Relaxed crystal structures

La3NdO6 (Ia-3), relaxed in r2SCAN:
{"group": "Ia-3", "cell": {"a": 11.322}, "sites": [["Nd", "8b", 0.25, 0.25, 0.25], ["La", "24d", 0.9699, 0, 0.25], ["O", "48e", 0.388, 0.1504, 0.3784]]}

Nd2O3 (P-3m1), relaxed in r2SCAN:
{"group": "P-3m1", "cell": {"a": 3.851, "c": 6.03}, "sites": [["Nd", "2d", "1/3", "2/3", 0.2478], ["O", "2d", "1/3", "2/3", 0.6454], ["O", "1a", 0, 0, 0]]}

Nd2O3 (R-3c), relaxed in r2SCAN:
{"group": "R-3c", "cell": {"a": 6.094, "c": 15.572}, "sites": [["Nd", "12c", 0, 0, 0.3608], ["O", "18e", 0.288, 0, 0.25]]}

Nd2O3 (R-3), relaxed in r2SCAN:
{"group": "R-3", "cell": {"a": 10.066, "c": 11.848}, "sites": [["Nd", "3a", 0, 0, 0], ["Nd", "3b", 0, 0, 0.5], ["Nd", "18f", 0.0374, 0.265, 0.211], ["O", "18f", 0.0266, 0.2205, 0.4045], ["O", "18f", 0.187, 0.1589, 0.1316]]}

LaNdO3 (R3c), relaxed in r2SCAN:
{"group": "R3c", "cell": {"a": 6.171, "c": 15.584}, "sites": [["La", "6a", 0, 0, 0.364], ["Nd", "6a", 0, 0, 0.1403], ["O", "18b", 0.2818, -0.01, 0.2493]]}

LaNdO3 (Pna21), relaxed in PBE0:
{"group": "Pna2_1", "cell": {"a": 6.187, "b": 6.1, "c": 8.808}, "sites": [["La", "4a", 0.0306, 0.504, 0.1166], ["Nd", "4a", 0.9791, 0.9988, 0.8832], ["O", "4a", 0.1186, 0.3533, 0.8494], ["O", "4a", 0.9116, 0.1358, 0.1436], ["O", "4a", 0.2599, 0.79, 0.9905]]}

Nd2O3 (Ia-3), relaxed in r2SCAN:
{"group": "Ia-3", "cell": {"a": 11.14}, "sites": [["Nd", "8a", 0, 0, 0], ["Nd", "24d", 0.2808, 0, 0.25], ["O", "48e", 0.1004, 0.1406, 0.6286]]}
